Relaxed structures: P4/mmm CoPt(001) on Pm-3m Po(100)

8 cells of CoPt(001) on 5 of Po(100), with [1-10] along [012]; the film is strained by −1.9% and −1.9% in the plane and +2.1% along its normal. The learned potential PET-MAD placed the film on the substrate, for up to three pairs of terminations. DFT then relaxed up to 6 Å on each side of the interface, with the rest of the substrate held and the rest of the film rigid, and the same atoms of each slab alone.

The interface (32 Co, 20 Po and 32 Pt atoms), relaxed in r2SCAN+rVV10:
84
Lattice="3.3151 6.6302 0 -6.6302 3.3151 0 0 0 38.4" pbc="T T F"
Po -3.326 3.278 6.517
Po -0.011 3.278 6.517
Po -3.326 6.593 6.517
Po -0.011 6.593 6.517
Po -3.326 9.908 6.517
Po -3.31 3.299 9.953
Po 0.005 3.299 9.953
Po -3.31 6.614 9.953
Po 0.005 6.614 9.953
Po -3.31 9.929 9.953
Po -6.615 3.313 13.138
Po -3.298 3.312 13.139
Po 0.016 3.315 13.143
Po -3.301 6.626 13.142
Po 0.014 6.629 13.144
Po -1.686 1.645 16.333
Po 1.737 4.952 16.332
Po -4.994 5.066 16.333
Po -1.573 8.376 16.334
Po -1.628 5.013 16.678
Co -2.389 3.241 18.646
Co 0.15 4.258 18.646
Co -3.405 5.781 18.645
Co -0.865 6.796 18.645
Co 0.748 1.656 18.761
Co -4.993 2.644 18.759
Co 1.738 7.397 18.762
Co -4.005 8.387 18.76
Pt -3.285 1.705 20.529
Pt -1.628 5.021 20.453
Pt -4.943 6.678 20.529
Pt -0.801 2.543 20.576
Pt -4.105 4.194 20.575
Pt 0.85 5.847 20.576
Pt -2.454 7.498 20.574
Pt -6.6 3.363 20.666
Co -1.649 0.887 22.447
Co -4.922 2.524 22.447
Co -2.451 3.374 22.428
Co 0.019 4.198 22.428
Co -5.761 5.042 22.446
Co -3.274 5.844 22.428
Co -0.805 6.668 22.428
Co -4.124 8.315 22.446
Pt -3.285 1.706 24.313
Pt -0.799 2.535 24.313
Pt -6.6 3.363 24.313
Pt -4.114 4.192 24.313
Pt -1.628 5.021 24.313
Pt 0.859 5.85 24.313
Pt -4.943 6.678 24.313
Pt -2.456 7.507 24.313
Co -1.628 0.877 26.207
Co -4.943 2.535 26.207
Co -2.456 3.363 26.207
Co 0.03 4.192 26.207
Co -5.771 5.021 26.207
Co -3.285 5.85 26.207
Co -0.799 6.678 26.207
Co -4.114 8.336 26.207
Pt -3.285 1.706 28.102
Pt -0.799 2.535 28.102
Pt -6.6 3.363 28.102
Pt -4.114 4.192 28.102
Pt -1.628 5.021 28.102
Pt 0.859 5.85 28.102
Pt -4.943 6.678 28.102
Pt -2.456 7.507 28.102
Co -1.628 0.877 29.997
Co -4.943 2.535 29.997
Co -2.456 3.363 29.997
Co 0.03 4.192 29.997
Co -5.771 5.021 29.997
Co -3.285 5.85 29.997
Co -0.799 6.678 29.997
Co -4.114 8.336 29.997
Pt -3.285 1.706 31.891
Pt -0.799 2.535 31.891
Pt -6.6 3.363 31.891
Pt -4.114 4.192 31.891
Pt -1.628 5.021 31.891
Pt 0.859 5.85 31.891
Pt -4.943 6.678 31.891
Pt -2.456 7.507 31.891

The strained slab of P4/mmm CoPt(001) alone (32 Co and 32 Pt atoms), relaxed in r2SCAN+rVV10:
64
Lattice="3.3151 6.6302 0 -6.6302 3.3151 0 0 0 26.88" pbc="T T F"
Co -1.663 0.867 6.85
Co 0.823 1.695 6.851
Co -4.908 2.548 6.851
Co -2.422 3.377 6.851
Co 0.065 4.205 6.851
Co -3.321 5.839 6.85
Co -0.835 6.668 6.85
Co -4.079 8.349 6.851
Pt -3.286 1.707 8.719
Pt -0.799 2.536 8.719
Pt -6.601 3.365 8.719
Pt -4.114 4.193 8.719
Pt -1.628 5.022 8.719
Pt 0.858 5.851 8.719
Pt -4.943 6.68 8.719
Pt -2.457 7.508 8.719
Co -1.627 0.879 10.594
Co -4.945 2.535 10.594
Co -2.459 3.364 10.594
Co 0.028 4.193 10.594
Co -5.77 5.023 10.594
Co -3.284 5.851 10.594
Co -0.798 6.68 10.594
Co -4.116 8.337 10.594
Pt -3.286 1.707 12.493
Pt -0.799 2.536 12.493
Pt -6.601 3.365 12.493
Pt -4.114 4.193 12.493
Pt -1.628 5.022 12.493
Pt 0.858 5.851 12.493
Pt -4.943 6.68 12.493
Pt -2.457 7.508 12.493
Co -1.628 0.878 14.387
Co -4.943 2.536 14.387
Co -2.457 3.365 14.387
Co 0.029 4.193 14.387
Co -5.772 5.022 14.387
Co -3.286 5.851 14.387
Co -0.799 6.68 14.387
Co -4.114 8.337 14.387
Pt -3.286 1.707 16.282
Pt -0.799 2.536 16.282
Pt -6.601 3.365 16.282
Pt -4.114 4.193 16.282
Pt -1.628 5.022 16.282
Pt 0.858 5.851 16.282
Pt -4.943 6.68 16.282
Pt -2.457 7.508 16.282
Co -1.628 0.878 18.177
Co -4.943 2.536 18.177
Co -2.457 3.365 18.177
Co 0.029 4.193 18.177
Co -5.772 5.022 18.177
Co -3.286 5.851 18.177
Co -0.799 6.68 18.177
Co -4.114 8.337 18.177
Pt -3.286 1.707 20.071
Pt -0.799 2.536 20.071
Pt -6.601 3.365 20.071
Pt -4.114 4.193 20.071
Pt -1.628 5.022 20.071
Pt 0.858 5.851 20.071
Pt -4.943 6.68 20.071
Pt -2.457 7.508 20.071

The interface (32 Co, 20 Po and 32 Pt atoms), relaxed in r2SCAN+rVV10:
84
Lattice="3.3151 6.6302 0 -6.6302 3.3151 0 0 0 40.32" pbc="T T F"
Po -3.326 3.278 7.251
Po -0.011 3.278 7.251
Po -3.326 6.593 7.251
Po -0.011 6.593 7.251
Po -3.326 9.908 7.251
Po -3.31 3.299 10.687
Po 0.005 3.299 10.687
Po -3.31 6.614 10.687
Po 0.005 6.614 10.687
Po -3.31 9.929 10.687
Po -3.305 3.316 13.908
Po 0.002 3.319 13.902
Po -3.31 6.646 13.911
Po 0.02 6.629 13.91
Po -6.621 3.311 13.97
Po -3.736 6.155 17.238
Po -0.455 6.295 17.23
Po -3.628 2.853 17.264
Po -0.29 2.99 17.254
Po 2.937 6.254 17.678
Pt 0.514 1.333 19.845
Pt -1.955 8.777 19.844
Pt -2.784 2.979 19.915
Pt -0.313 3.82 19.919
Pt 2.172 4.617 19.877
Pt -3.624 5.454 19.923
Pt -1.151 6.291 19.927
Pt 1.33 7.12 19.877
Co -1.147 2.144 21.701
Co 1.342 2.973 21.708
Co -4.464 3.812 21.696
Co -1.967 4.633 21.738
Co 0.523 5.452 21.708
Co 3.009 6.293 21.684
Co -2.787 7.131 21.703
Co -0.315 7.955 21.708
Pt 0.517 1.319 23.592
Pt -2.796 2.975 23.599
Pt -0.308 3.806 23.601
Pt 2.177 4.635 23.594
Pt -3.629 5.463 23.597
Pt -1.139 6.296 23.6
Pt 1.348 7.12 23.592
Pt -1.968 8.781 23.594
Co -1.14 2.148 25.466
Co 1.347 2.977 25.466
Co -4.455 3.806 25.466
Co -1.968 4.635 25.466
Co 0.518 5.463 25.466
Co 3.004 6.292 25.466
Co -2.797 7.121 25.466
Co -0.311 7.95 25.466
Pt 0.518 1.32 27.361
Pt -2.797 2.977 27.361
Pt -0.311 3.806 27.361
Pt 2.176 4.635 27.361
Pt -3.626 5.463 27.361
Pt -1.139 6.292 27.361
Pt 1.347 7.121 27.361
Pt -1.968 8.779 27.361
Co -1.14 2.148 29.256
Co 1.347 2.977 29.256
Co -4.455 3.806 29.256
Co -1.968 4.635 29.256
Co 0.518 5.463 29.256
Co 3.004 6.292 29.256
Co -2.797 7.121 29.256
Co -0.311 7.95 29.256
Pt 0.518 1.32 31.15
Pt -2.797 2.977 31.15
Pt -0.311 3.806 31.15
Pt 2.176 4.635 31.15
Pt -3.626 5.463 31.15
Pt -1.139 6.292 31.15
Pt 1.347 7.121 31.15
Pt -1.968 8.779 31.15
Co -1.14 2.148 33.045
Co 1.347 2.977 33.045
Co -4.455 3.806 33.045
Co -1.968 4.635 33.045
Co 0.518 5.463 33.045
Co 3.004 6.292 33.045
Co -2.797 7.121 33.045
Co -0.311 7.95 33.045

The strained slab of P4/mmm CoPt(001) alone (32 Co and 32 Pt atoms), relaxed in r2SCAN+rVV10:
64
Lattice="3.3151 6.6302 0 -6.6302 3.3151 0 0 0 26.88" pbc="T T F"
Pt 0.52 1.32 6.921
Pt -2.795 2.977 6.921
Pt -0.308 3.806 6.921
Pt 2.178 4.635 6.921
Pt -3.623 5.464 6.921
Pt -1.137 6.292 6.921
Pt 1.349 7.121 6.921
Pt -1.966 8.779 6.921
Co -1.137 2.149 8.717
Co 1.349 2.977 8.717
Co -4.452 3.806 8.717
Co -1.966 4.635 8.717
Co 0.521 5.463 8.717
Co 3.007 6.293 8.717
Co -2.795 7.121 8.717
Co -0.308 7.95 8.717
Pt 0.52 1.32 10.625
Pt -2.795 2.977 10.625
Pt -0.308 3.806 10.625
Pt 2.178 4.635 10.625
Pt -3.623 5.464 10.625
Pt -1.137 6.292 10.625
Pt 1.349 7.121 10.625
Pt -1.966 8.779 10.625
Co -1.137 2.148 12.493
Co 1.349 2.977 12.493
Co -4.452 3.806 12.493
Co -1.966 4.635 12.493
Co 0.521 5.463 12.493
Co 3.007 6.292 12.493
Co -2.795 7.121 12.493
Co -0.308 7.95 12.493
Pt 0.52 1.32 14.387
Pt -2.795 2.977 14.387
Pt -0.308 3.806 14.387
Pt 2.178 4.635 14.387
Pt -3.623 5.463 14.387
Pt -1.137 6.292 14.387
Pt 1.349 7.121 14.387
Pt -1.966 8.779 14.387
Co -1.137 2.148 16.282
Co 1.349 2.977 16.282
Co -4.452 3.806 16.282
Co -1.966 4.635 16.282
Co 0.521 5.463 16.282
Co 3.007 6.292 16.282
Co -2.795 7.121 16.282
Co -0.308 7.95 16.282
Pt 0.52 1.32 18.177
Pt -2.795 2.977 18.177
Pt -0.308 3.806 18.177
Pt 2.178 4.635 18.177
Pt -3.623 5.463 18.177
Pt -1.137 6.292 18.177
Pt 1.349 7.121 18.177
Pt -1.966 8.779 18.177
Co -1.137 2.148 20.071
Co 1.349 2.977 20.071
Co -4.452 3.806 20.071
Co -1.966 4.635 20.071
Co 0.521 5.463 20.071
Co 3.007 6.292 20.071
Co -2.795 7.121 20.071
Co -0.308 7.95 20.071
